Relaxed structures from a DFT study of these cases:
- WCl5 adsorbed on a full inhibitor layer of acetylacetone (enol) (bound by Hacac + OH* → C5H7O2* + H2O; 3.6 per nm²) on amorphous Al2O3 with 7.2 OH per nm²
- the reaction O-H* + WCl5 → O-WCl4* + HCl at a full inhibitor layer of acetylacetone (enol) (bound by Hacac + OH* → C5H7O2* + H2O; 3.6 per nm²) on amorphous Al2O3 with 7.2 OH per nm²
- the reaction [C5H7O2]* + WCl5 → Cl* + [C5H7O2]WCl4 at a full inhibitor layer of acetylacetone (enol) (bound by Hacac + OH* → C5H7O2* + H2O; 3.6 per nm²) on amorphous Al2O3 with 7.2 OH per nm²
- WCl5 adsorbed on a full inhibitor layer of acetylacetone (enol) (bound by Hacac + OH* → C5H7O2* + H2O; 3.6 per nm²), less one molecule per cell, on amorphous Al2O3 with 7.2 OH per nm²
- the reaction [C5H7O2]* + WCl5 → Cl* + [C5H7O2]WCl4* at a full inhibitor layer of acetylacetone (enol) (bound by Hacac + OH* → C5H7O2* + H2O; 3.6 per nm²), less one molecule per cell, on amorphous Al2O3 with 7.2 OH per nm²
- the reaction O-H* + WCl5 → O-WCl4* + HCl at a full inhibitor layer of acetylacetone (enol) (bound by Hacac + OH* → C5H7O2* + H2O; 3.6 per nm²), less one molecule per cell, on amorphous Al2O3 with 7.2 OH per nm²

They can include metastable forms and reference structures, such as a clean host or a free molecule. Learned potentials proposed many of the starting structures, and made any amorphous part.

A slab (Al36C20Cl4H37O65W, net moment 1 μB), relaxed in r2SCAN+rVV10 with the first 52 atoms held:
163
Lattice="10.3634 0 0 -0.0736 10.699 0 0 0 32.5" pbc="T T F"
H 0.559 4.656 6
H 9.607 0.713 6.199
H 5.632 10.403 6.731
O 0.467 5.129 6.829
O 9.748 10.666 6.761
H 9.216 6.821 7.071
O 5.081 10.394 7.52
H 5.85 3.325 7.611
H 1.074 0.032 7.696
O 8.667 6.339 7.703
O 9.895 2.857 7.856
O 7.309 9.059 7.923
O 7.394 1.112 8.008
O 5.21 2.731 8.013
O 2.407 3.369 8.13
Al 9.449 4.684 8.081
Al 1.776 5.05 8.104
O 2.843 6.349 8.106
Al 8.641 10.293 8.097
O 1.708 0.529 8.281
Al 1.059 2.227 8.485
Al 5.694 1.061 8.626
O 7.882 4.029 8.639
O 9.609 8.793 8.656
Al 8.473 2.212 8.85
Al 5.698 9.097 8.78
Al 8.071 7.672 8.858
O 3.776 9.044 9.201
Al 3.864 3.176 9.336
O 0.419 4.942 9.326
O 9.387 0.712 9.424
Al 3.141 7.388 9.432
O 4.031 1.361 9.509
O 6.329 7.542 9.528
Al 2.936 10.63 9.5
O 5.972 10.427 9.972
Al 6.879 4.149 10.114
O 0.801 2.328 10.245
O 5.134 4.168 10.174
Al 10.305 8.272 10.16
O 1.593 7.613 10.329
O 9.011 7.104 10.36
O 7.605 2.534 10.503
O 2.728 4.054 10.619
Al 0.226 0.58 10.739
O 4.096 6.629 10.674
Al 0.954 4.024 10.781
O 1.936 10.629 10.955
O 7.274 5.504 11.122
Al 5.875 6.843 11.183
O 9.971 9.604 11.252
Al 4.009 4.947 11.604
Al 5.917 10.151 11.654
Al 8.903 5.928 11.752
O 10.028 4.527 11.97
Al 8.068 1.84 12.096
Al 1.966 7.24 12.063
O 9.771 1.326 12.179
O 6.389 8.462 12.203
O 2.443 5.619 12.544
O 4.391 10.492 12.519
O 6.907 0.613 12.555
O 5.23 5.964 12.601
O 0.218 7.384 12.612
O 4.562 3.535 12.736
Al 2.544 10.36 12.664
Al 10.001 9.119 12.884
O 2.773 8.492 13.013
O 2.301 1.362 13.338
O 7.784 3.136 13.304
O 0.884 10.141 13.524
Al 0.314 1.145 13.734
O 8.585 5.854 13.659
Al 3.489 2.557 13.765
Al 6.054 3.276 13.78
Al 9.467 4.202 13.924
Al 7.054 8.486 13.891
O 8.805 8.476 13.975
Al 5.232 0.159 14.094
O 0.24 2.847 14.33
Al 2.236 5.27 14.27
Al 5.138 6.074 14.294
Al 9.99 6.976 14.392
O 5.043 1.861 14.452
H 1.145 3.179 14.612
O 0.537 5.457 14.605
O 9.328 0.516 14.686
O 2.673 3.695 14.776
O 3.488 6.483 14.812
O 6.443 7.144 14.823
H 0.838 9.029 14.838
O 6.565 9.977 14.783
O 6.044 4.661 14.876
Al 2.904 8.219 14.853
O 3.808 9.911 14.978
O 1.046 8.093 15.063
Al 7.513 5.684 15.387
Al 7.963 0.206 15.579
O 8.64 4.265 15.709
H 3.817 10.09 15.951
O 9.014 6.84 16.053
O 7.056 1.623 16.263
H 0.106 10.236 16.414
H 4.58 2.406 16.65
O 3.158 8.3 16.66
H 1.14 6.558 16.933
H 1.793 10.401 17.031
O 9.769 1.826 17.061
Al 9.204 3.503 17.142
O 6.73 5.877 17.109
H 5.69 3.627 17.22
O 8.071 10.053 17.178
C 0.747 10.648 17.187
C 0.609 1.412 17.292
C 9.453 6.759 17.287
C 6.387 1.638 17.359
C 5.296 2.631 17.443
H 2.846 5.772 17.372
H 4.574 6.028 17.389
H 0.673 8.167 17.384
C 0.485 7.118 17.592
C 1.623 2.221 17.786
C 3.476 7.791 17.785
O 3.826 10.679 17.758
C 3.642 6.311 17.882
H 2.565 1.745 18.02
O 0.28 4.148 18
H 0.439 10.212 18.146
C 7.267 6.177 18.214
C 1.325 3.466 18.33
C 8.648 6.387 18.336
C 7.509 10.37 18.282
C 6.72 0.785 18.435
H 4.805 2.612 18.406
O 8.095 3.364 18.588
H 0.715 6.893 18.629
C 3.703 10.028 18.818
H 3.694 5.997 18.918
C 3.659 8.605 18.894
H 8.131 8.524 19.084
H 6.051 0.768 19.284
H 3.186 3.814 19.344
H 9.074 6.419 19.327
H 5.873 7.34 19.252
C 6.413 6.399 19.405
C 7.809 9.496 19.44
C 2.119 3.984 19.475
H 5.676 5.611 19.508
H 1.909 5.034 19.66
H 3.737 8.14 19.869
H 8.632 9.949 20.002
C 3.632 0.083 20.12
H 4.075 1.078 20.062
H 6.967 9.417 20.124
W 7.851 2.661 20.216
H 2.562 0.214 20.318
Cl 9.932 1.579 20.275
H 7.003 6.468 20.316
H 1.803 3.414 20.355
Cl 5.683 3.444 20.65
H 3.98 10.242 20.968
Cl 8.712 4.305 21.525
Cl 7.235 1.001 21.758

A slab (Al36C20H38O65), relaxed in r2SCAN+rVV10 with the first 52 atoms held:
159
Lattice="10.3634 0 0 -0.0736 10.699 0 0 0 30" pbc="T T F"
H 0.559 4.656 6
H 9.607 0.713 6.199
H 5.632 10.403 6.731
O 0.467 5.129 6.829
O 9.748 10.666 6.761
H 9.216 6.821 7.071
O 5.081 10.394 7.52
H 5.85 3.325 7.611
H 1.074 0.032 7.696
O 8.667 6.339 7.703
O 9.895 2.857 7.856
O 7.309 9.059 7.923
O 7.394 1.112 8.008
O 5.21 2.731 8.013
O 2.407 3.369 8.13
Al 9.449 4.684 8.081
Al 1.776 5.05 8.104
O 2.843 6.349 8.106
Al 8.641 10.293 8.097
O 1.708 0.529 8.281
Al 1.059 2.227 8.485
Al 5.694 1.061 8.626
O 7.882 4.029 8.639
O 9.609 8.793 8.656
Al 8.473 2.212 8.85
Al 5.698 9.097 8.78
Al 8.071 7.672 8.858
O 3.776 9.044 9.201
Al 3.864 3.176 9.336
O 0.419 4.942 9.326
O 9.387 0.712 9.424
Al 3.141 7.388 9.432
O 4.031 1.361 9.509
O 6.329 7.542 9.528
Al 2.936 10.63 9.5
O 5.972 10.427 9.972
Al 6.879 4.149 10.114
O 0.801 2.328 10.245
O 5.134 4.168 10.174
Al 10.305 8.272 10.16
O 1.593 7.613 10.329
O 9.011 7.104 10.36
O 7.605 2.534 10.503
O 2.728 4.054 10.619
Al 0.226 0.58 10.739
O 4.096 6.629 10.674
Al 0.954 4.024 10.781
O 1.936 10.629 10.955
O 7.274 5.504 11.122
Al 5.875 6.843 11.183
O 9.971 9.604 11.252
Al 4.009 4.947 11.604
Al 5.932 10.112 11.644
Al 8.883 5.951 11.728
O 10.033 4.582 11.927
Al 8.05 1.828 12.074
Al 1.992 7.26 12.064
O 9.736 1.262 12.244
O 6.44 8.433 12.201
O 4.409 10.475 12.487
O 6.892 0.598 12.56
O 2.486 5.652 12.552
O 5.221 5.994 12.616
O 0.261 7.411 12.639
O 4.569 3.527 12.689
Al 2.559 10.389 12.678
Al 10.097 9.116 12.902
O 2.732 8.53 13.044
O 7.745 3.16 13.171
O 2.361 1.374 13.359
O 8.62 5.934 13.605
O 0.866 10.221 13.557
Al 6.066 3.273 13.712
Al 0.397 1.2 13.762
Al 3.536 2.58 13.776
Al 9.597 4.314 13.798
Al 7.116 8.43 13.892
Al 5.339 0.194 14.025
O 0.375 2.955 14.039
O 8.873 8.572 14.047
Al 2.295 5.334 14.281
Al 5.166 6.099 14.318
O 5.084 1.876 14.432
Al 10.005 7.005 14.418
H 1.21 3.253 14.508
O 0.583 5.499 14.54
O 6.653 9.95 14.704
O 2.747 3.76 14.756
O 6.04 4.639 14.812
O 3.518 6.576 14.871
O 6.532 7.095 14.86
Al 2.88 8.318 14.892
O 3.915 9.908 14.925
O 1.019 8.078 15.126
O 9.491 0.974 15.17
Al 7.569 5.525 15.332
O 8.734 4.117 15.431
Al 7.969 0.124 15.624
H 0.762 8.684 15.834
O 7.372 1.774 15.942
H 3.978 10.187 15.857
O 9.065 6.653 16.114
Al 9.094 2.548 16.164
H 6.562 1.905 16.444
O 0.507 2.877 16.66
O 2.9 8.524 16.725
H 1.266 6.373 16.862
H 5.487 7.996 16.98
O 5.337 0.339 17.071
O 6.845 5.425 17.065
O 8.077 9.911 17.121
H 3.101 2.754 17.177
H 2.602 4.413 17.264
C 9.55 6.36 17.299
H 4.613 6.528 17.364
C 0.585 6.721 17.636
C 4.821 7.54 17.719
H 0.71 7.806 17.701
C 1.076 3.035 17.785
C 2.51 3.452 17.774
C 3.551 8.318 17.813
O 8.686 2.4 17.998
C 7.46 5.379 18.164
C 5.537 0.322 18.3
C 8.798 5.765 18.297
O 1.24 10.055 18.323
C 7.735 9.898 18.375
H 0.863 6.289 18.595
H 5.339 7.492 18.675
H 3.569 1.029 18.779
H 2.912 3.527 18.782
C 6.581 10.406 18.934
C 9.432 2.487 19.037
C 0.409 2.842 18.999
H 8.887 8.234 18.995
C 3.114 8.79 19.037
H 9.712 9.777 19.112
C 4.571 1.055 19.202
H 4.889 2.103 19.243
H 6.638 3.76 19.214
C 1.988 9.649 19.224
C 6.698 4.845 19.335
H 5.679 5.232 19.318
H 9.282 5.614 19.25
C 8.751 9.281 19.276
H 0.958 2.932 19.927
H 3.722 8.554 19.901
H 6.536 10.351 20.014
H 4.564 0.664 20.218
H 7.728 1.988 20.234
H 7.176 5.067 20.287
H 8.455 9.33 20.322
C 8.791 2.176 20.358
H 1.487 0.449 20.641
C 1.697 10.094 20.65
H 9.257 1.281 20.781
H 0.842 9.527 21.028
H 8.952 2.989 21.069
H 2.535 9.939 21.331

A slab (Al36C15ClH31O63), relaxed in r2SCAN+rVV10 with the first 52 atoms held:
146
Lattice="10.3634 0 0 -0.0736 10.699 0 0 0 32.5" pbc="T T F"
H 0.559 4.656 6
H 9.607 0.713 6.199
H 5.632 10.403 6.731
O 0.467 5.129 6.829
O 9.748 10.666 6.761
H 9.216 6.821 7.071
O 5.081 10.394 7.52
H 5.85 3.325 7.611
H 1.074 0.032 7.696
O 8.667 6.339 7.703
O 9.895 2.857 7.856
O 7.309 9.059 7.923
O 7.394 1.112 8.008
O 5.21 2.731 8.013
O 2.407 3.369 8.13
Al 9.449 4.684 8.081
Al 1.776 5.05 8.104
O 2.843 6.349 8.106
Al 8.641 10.293 8.097
O 1.708 0.529 8.281
Al 1.059 2.227 8.485
Al 5.694 1.061 8.626
O 7.882 4.029 8.639
O 9.609 8.793 8.656
Al 8.473 2.212 8.85
Al 5.698 9.097 8.78
Al 8.071 7.672 8.858
O 3.776 9.044 9.201
Al 3.864 3.176 9.336
O 0.419 4.942 9.326
O 9.387 0.712 9.424
Al 3.141 7.388 9.432
O 4.031 1.361 9.509
O 6.329 7.542 9.528
Al 2.936 10.63 9.5
O 5.972 10.427 9.972
Al 6.879 4.149 10.114
O 0.801 2.328 10.245
O 5.134 4.168 10.174
Al 10.305 8.272 10.16
O 1.593 7.613 10.329
O 9.011 7.104 10.36
O 7.605 2.534 10.503
O 2.728 4.054 10.619
Al 0.226 0.58 10.739
O 4.096 6.629 10.674
Al 0.954 4.024 10.781
O 1.936 10.629 10.955
O 7.274 5.504 11.122
Al 5.875 6.843 11.183
O 9.971 9.604 11.252
Al 4.009 4.947 11.604
Al 5.944 10.099 11.643
Al 8.872 5.944 11.737
O 10.068 4.614 11.931
Al 8.049 1.819 12.082
Al 2.004 7.176 12.059
O 9.748 1.25 12.236
O 6.466 8.439 12.221
O 4.431 10.486 12.518
O 6.916 0.556 12.567
O 5.268 5.974 12.595
Al 2.58 10.419 12.62
O 4.595 3.501 12.677
O 2.562 5.65 12.703
O 0.307 7.457 12.668
O 2.772 8.573 12.858
Al 10.103 9.143 12.881
O 7.707 3.118 13.17
O 2.381 1.354 13.332
O 8.692 5.97 13.607
O 0.874 10.216 13.616
Al 3.56 2.559 13.749
Al 6.069 3.277 13.717
Al 0.383 1.232 13.763
Al 9.778 4.412 13.823
Al 7.183 8.463 13.908
Al 5.389 0.189 14.027
O 0.458 2.984 14.01
O 8.941 8.623 14.079
Al 5.286 6.117 14.29
H 1.363 3.259 14.417
Al 10.093 7.064 14.447
O 5.1 1.853 14.456
O 0.651 5.573 14.559
Al 3.017 8.287 14.58
O 2.756 3.689 14.745
Al 2.391 5.368 14.681
O 6.699 9.977 14.745
O 6.115 4.651 14.8
O 3.705 6.702 14.828
O 6.625 7.115 14.85
H 0.997 9.097 14.997
O 3.991 9.73 15.016
O 9.406 1.026 15.064
O 1.279 8.168 15.15
Al 7.662 5.534 15.325
O 8.847 4.151 15.39
Al 7.963 0.196 15.674
H 4.331 9.856 15.953
O 7.412 1.827 16.135
O 9.09 6.802 16.082
Al 9.151 2.599 16.158
O 0.59 2.345 16.587
H 6.698 2.045 16.738
H 3.168 2.86 16.922
O 6.929 5.441 17.031
H 2.821 1.149 17.148
Cl 2.433 5.534 17.108
O 5.358 10.338 17.08
H 0.117 8.852 17.234
O 8.271 10.153 17.233
C 9.265 7.112 17.344
H 0.996 7.325 17.437
C 2.698 2.14 17.597
C 1.249 2.473 17.67
C 0.103 7.884 17.734
O 8.821 2.939 17.968
C 7.214 5.978 18.133
C 5.461 9.864 18.23
C 8.366 6.749 18.334
H 4.071 8.255 18.257
C 7.931 10.169 18.485
H 3.181 2.173 18.572
H 3.381 9.804 18.727
H 0.12 8.03 18.811
C 4.266 9.171 18.828
C 0.639 2.86 18.871
H 5.237 5.972 18.883
H 9.976 10.63 18.942
C 9.636 3.077 18.952
C 6.663 9.964 18.987
C 6.241 5.733 19.243
H 8.563 7.117 19.331
H 6.236 4.665 19.475
C 9.06 10.363 19.462
H 1.25 2.991 19.752
H 4.407 8.898 19.873
H 9.232 9.456 20.045
H 6.473 6.303 20.141
H 6.592 9.818 20.058
H 8.88 0.457 20.168
H 8.742 4.545 20.188
C 9.011 3.487 20.25
H 8.089 2.927 20.411
H 9.687 3.349 21.093

A molecule (C5Cl4H7O2W, net moment 1 μB), relaxed in r2SCAN+rVV10:
19
C5Cl4H7O2W
C -1.149 1.869 1.693
C -0.961 1.353 0.296
O -1.686 1.632 -0.626
C 0.302 0.544 0.088
C 0.593 -0.106 -1.103
C 1.853 -0.079 -1.872
O -0.408 -0.877 -1.56
H -1.036 1.058 2.414
H -2.127 2.332 1.783
H -0.375 2.611 1.909
H 1.149 0.876 0.683
H 1.745 0.715 -2.62
H 2.696 0.174 -1.233
H 2.032 -1.021 -2.384
W -0.447 -1.784 0.155
Cl -2.572 -1.122 0.775
Cl 0.156 -1.656 2.355
Cl -1.399 -3.718 -0.571
Cl 1.633 -2.802 -0.184

A molecule (C5Cl4H7O2W, net moment 1 μB), relaxed in r2SCAN+rVV10:
19
C5Cl4H7O2W
C -0.063 2.659 0.92
C -0.088 1.243 0.466
O -0.928 0.483 1.076
C 0.734 0.765 -0.55
C 0.692 -0.554 -0.993
C 1.548 -1.057 -2.1
O -0.098 -1.423 -0.468
H 0.213 2.692 1.976
H -1.065 3.083 0.839
H 0.637 3.257 0.343
H 1.418 1.45 -1.028
H 2.191 -1.855 -1.723
H 0.916 -1.496 -2.875
H 2.16 -0.268 -2.529
W -1.365 -1.452 1.059
Cl -3.04 -0.939 -0.476
Cl 0.527 -1.717 2.404
Cl -2.741 -1.182 2.844
Cl -1.647 -3.691 0.813

A molecule (C5Cl4H7O2W, net moment 1 μB), relaxed in r2SCAN+rVV10:
19
C5Cl4H7O2W
C -0.937 2.46 0.998
C -0.487 1.131 0.505
O -1.151 0.124 0.952
C 0.577 0.978 -0.378
C 1.002 -0.266 -0.834
C 2.142 -0.432 -1.775
O 0.431 -1.358 -0.463
H -0.342 3.269 0.582
H -0.873 2.481 2.088
H -1.987 2.605 0.738
H 1.096 1.86 -0.722
H 2.583 0.523 -2.048
H 2.901 -1.067 -1.314
H 1.797 -0.947 -2.673
W -1.094 -1.844 0.708
Cl -2.447 -1.505 -1.162
Cl 0.445 -1.877 2.46
Cl -2.869 -2.09 2.099
Cl -0.788 -4.044 0.237

A slab (Al36C15Cl5H32O64W, net moment 1 μB), relaxed in r2SCAN+rVV10 with the first 52 atoms held:
153
Lattice="10.3634 0 0 -0.0736 10.699 0 0 0 30" pbc="T T F"
H 0.559 4.656 6
H 9.607 0.713 6.199
H 5.632 10.403 6.731
O 0.467 5.129 6.829
O 9.748 10.666 6.761
H 9.216 6.821 7.071
O 5.081 10.394 7.52
H 5.85 3.325 7.611
H 1.074 0.032 7.696
O 8.667 6.339 7.703
O 9.895 2.857 7.856
O 7.309 9.059 7.923
O 7.394 1.112 8.008
O 5.21 2.731 8.013
O 2.407 3.369 8.13
Al 9.449 4.684 8.081
Al 1.776 5.05 8.104
O 2.843 6.349 8.106
Al 8.641 10.293 8.097
O 1.708 0.529 8.281
Al 1.059 2.227 8.485
Al 5.694 1.061 8.626
O 7.882 4.029 8.639
O 9.609 8.793 8.656
Al 8.473 2.212 8.85
Al 5.698 9.097 8.78
Al 8.071 7.672 8.858
O 3.776 9.044 9.201
Al 3.864 3.176 9.336
O 0.419 4.942 9.326
O 9.387 0.712 9.424
Al 3.141 7.388 9.432
O 4.031 1.361 9.509
O 6.329 7.542 9.528
Al 2.936 10.63 9.5
O 5.972 10.427 9.972
Al 6.879 4.149 10.114
O 0.801 2.328 10.245
O 5.134 4.168 10.174
Al 10.305 8.272 10.16
O 1.593 7.613 10.329
O 9.011 7.104 10.36
O 7.605 2.534 10.503
O 2.728 4.054 10.619
Al 0.226 0.58 10.739
O 4.096 6.629 10.674
Al 0.954 4.024 10.781
O 1.936 10.629 10.955
O 7.274 5.504 11.122
Al 5.875 6.843 11.183
O 9.971 9.604 11.252
Al 4.009 4.947 11.604
Al 8.875 5.957 11.726
Al 5.912 10.103 11.651
O 10.034 4.603 11.904
Al 8.038 1.818 12.082
Al 2.003 7.266 12.057
O 9.724 1.259 12.222
O 6.43 8.445 12.233
O 6.879 0.572 12.596
O 2.5 5.661 12.552
O 5.213 5.997 12.617
O 0.297 7.426 12.64
O 4.425 10.476 12.567
O 4.582 3.504 12.686
Al 2.563 10.41 12.678
Al 10.103 9.12 12.891
O 2.753 8.552 13.024
O 7.727 3.151 13.159
O 2.391 1.358 13.399
O 8.64 5.941 13.58
O 0.851 10.24 13.569
Al 0.369 1.241 13.746
Al 6.073 3.279 13.72
Al 3.567 2.566 13.795
Al 9.633 4.342 13.773
O 0.46 3.014 13.891
Al 7.134 8.456 13.936
Al 5.474 0.213 14.047
O 8.888 8.535 13.999
Al 2.307 5.33 14.272
Al 5.185 6.109 14.32
H 1.259 3.27 14.432
Al 10.014 7.011 14.417
O 5.115 1.87 14.477
O 0.607 5.521 14.546
O 2.794 3.775 14.751
O 6.052 4.652 14.794
Al 2.904 8.304 14.831
O 6.755 9.979 14.829
O 3.52 6.584 14.878
O 6.535 7.105 14.869
O 9.459 1.16 15.081
O 4 9.77 15.06
O 1.09 8.09 15.161
Al 7.578 5.527 15.342
O 8.77 4.144 15.379
H 0.624 8.878 15.509
Al 8.145 0.065 15.812
H 4.143 9.929 16.01
O 7.447 1.76 16.116
O 9.022 6.666 16.081
Al 9.107 2.629 16.181
H 1.428 0.413 16.296
O 9.547 9.702 16.354
O 0.577 2.792 16.576
H 6.782 1.894 16.797
H 3.076 2.245 16.945
H 1.125 6.108 16.948
O 6.859 5.285 17.046
H 3.13 7.108 16.973
O 3.21 8.073 17.049
H 3.04 3.971 17.139
H 1.797 9.614 17.112
C 1.225 10.532 17.213
C 9.46 6.452 17.309
C 10.149 10.24 17.377
H 0.779 7.754 17.456
C 2.71 3.037 17.597
C 0.513 6.717 17.62
O 7.383 10.389 17.555
C 1.221 3.001 17.659
O 8.768 2.804 18.04
H 1.699 0.383 18.057
Cl 5.989 7.922 18.142
C 7.4 5.412 18.178
C 8.682 5.956 18.331
Cl 4.231 10.627 18.308
C 9.485 10.56 18.543
H 3.15 2.947 18.589
H 0.735 6.447 18.647
C 8.084 10.492 18.61
C 0.58 3.142 18.891
W 3.91 8.376 18.92
C 9.572 2.975 19.024
H 6.532 3.83 19.256
C 6.628 4.914 19.347
H 5.62 5.323 19.303
H 9.136 5.925 19.31
Cl 3.362 6.116 19.265
H 10.13 0.171 19.405
H 1.179 3.281 19.78
H 6.591 0.497 19.88
Cl 1.865 8.924 19.852
C 7.392 10.547 19.923
H 7.013 9.548 20.152
H 7.085 5.169 20.299
H 7.971 2.608 20.412
C 9.001 2.952 20.411
H 8.139 0.149 20.722
H 9.04 3.952 20.848
H 9.605 2.308 21.052
Cl 4.837 8.552 21.058

A slab (Al36C15Cl5H32O64W, net moment 1 μB), relaxed in r2SCAN+rVV10 with the first 52 atoms held:
153
Lattice="10.3634 0 0 -0.0736 10.699 0 0 0 30" pbc="T T F"
H 0.559 4.656 6
H 9.607 0.713 6.199
H 5.632 10.403 6.731
O 0.467 5.129 6.829
O 9.748 10.666 6.761
H 9.216 6.821 7.071
O 5.081 10.394 7.52
H 5.85 3.325 7.611
H 1.074 0.032 7.696
O 8.667 6.339 7.703
O 9.895 2.857 7.856
O 7.309 9.059 7.923
O 7.394 1.112 8.008
O 5.21 2.731 8.013
O 2.407 3.369 8.13
Al 9.449 4.684 8.081
Al 1.776 5.05 8.104
O 2.843 6.349 8.106
Al 8.641 10.293 8.097
O 1.708 0.529 8.281
Al 1.059 2.227 8.485
Al 5.694 1.061 8.626
O 7.882 4.029 8.639
O 9.609 8.793 8.656
Al 8.473 2.212 8.85
Al 5.698 9.097 8.78
Al 8.071 7.672 8.858
O 3.776 9.044 9.201
Al 3.864 3.176 9.336
O 0.419 4.942 9.326
O 9.387 0.712 9.424
Al 3.141 7.388 9.432
O 4.031 1.361 9.509
O 6.329 7.542 9.528
Al 2.936 10.63 9.5
O 5.972 10.427 9.972
Al 6.879 4.149 10.114
O 0.801 2.328 10.245
O 5.134 4.168 10.174
Al 10.305 8.272 10.16
O 1.593 7.613 10.329
O 9.011 7.104 10.36
O 7.605 2.534 10.503
O 2.728 4.054 10.619
Al 0.226 0.58 10.739
O 4.096 6.629 10.674
Al 0.954 4.024 10.781
O 1.936 10.629 10.955
O 7.274 5.504 11.122
Al 5.875 6.843 11.183
O 9.971 9.604 11.252
Al 4.009 4.947 11.604
Al 5.914 10.086 11.648
Al 8.877 5.96 11.735
O 10.036 4.602 11.905
Al 1.985 7.238 12.035
Al 8.059 1.834 12.079
O 9.735 1.258 12.229
O 6.446 8.446 12.232
O 6.896 0.578 12.576
O 2.506 5.656 12.566
O 5.207 6.012 12.625
O 0.293 7.416 12.641
O 4.458 10.474 12.623
O 4.585 3.513 12.68
Al 2.579 10.426 12.674
O 2.75 8.551 12.942
Al 10.114 9.116 12.893
O 7.73 3.16 13.153
O 2.41 1.364 13.398
O 8.641 5.939 13.586
O 0.875 10.233 13.563
Al 6.08 3.327 13.71
Al 0.379 1.232 13.764
Al 3.582 2.573 13.805
Al 9.637 4.34 13.786
O 0.468 3.009 13.892
Al 7.142 8.464 13.947
Al 5.62 0.307 13.989
O 8.897 8.538 14.003
Al 2.309 5.322 14.293
Al 5.188 6.138 14.333
Al 10.005 7.003 14.44
O 5.151 1.905 14.472
H 1.251 3.26 14.452
O 0.609 5.515 14.544
Al 2.847 8.273 14.701
O 2.817 3.776 14.767
O 6.055 4.678 14.793
O 6.778 9.998 14.829
O 3.509 6.6 14.905
O 6.539 7.123 14.878
O 9.477 1.142 15.092
O 1.093 8.077 15.167
O 3.899 9.616 15.17
O 8.773 4.13 15.386
Al 7.588 5.535 15.367
H 0.635 8.861 15.543
Al 8.175 0.043 15.862
O 7.475 1.742 16.144
O 9.032 6.655 16.092
H 4.089 9.694 16.117
Al 9.136 2.618 16.202
H 1.524 0.281 16.399
O 9.58 9.681 16.379
O 0.615 2.754 16.575
H 6.828 1.869 16.843
H 1.154 6.164 16.948
H 3.123 2.178 16.966
O 6.843 5.316 17.04
H 3.092 3.911 17.14
H 3.509 7.042 17.247
C 9.466 6.432 17.332
H 1.821 9.481 17.25
C 1.265 10.415 17.317
C 10.172 10.178 17.433
C 2.755 2.982 17.605
H 0.756 7.76 17.554
O 3.283 7.912 17.602
O 7.391 10.365 17.574
C 1.264 2.956 17.661
C 0.519 6.706 17.651
O 8.812 2.787 18.053
H 1.725 0.262 18.17
C 7.381 5.407 18.178
C 8.677 5.932 18.338
H 3.186 2.899 18.6
C 8.085 10.476 18.636
C 9.49 10.508 18.583
H 0.757 6.391 18.663
Cl 5.994 7.835 18.672
Cl 4.168 10.542 18.748
C 0.631 3.104 18.893
C 9.622 2.957 19.036
H 5.567 5.066 19.207
H 6.723 3.739 19.251
C 6.621 4.825 19.315
H 9.126 5.888 19.32
W 3.808 8.306 19.4
H 10.13 0.096 19.457
H 1.236 3.244 19.777
Cl 3.324 6.027 19.846
H 6.66 0.639 19.881
C 7.392 10.606 19.943
Cl 1.696 8.866 20.204
H 6.913 9.653 20.176
H 6.978 5.169 20.283
C 9.06 2.961 20.425
H 8.053 2.559 20.452
H 8.16 0.156 20.741
H 9.037 3.982 20.812
H 9.705 2.388 21.092
Cl 4.694 8.569 21.508
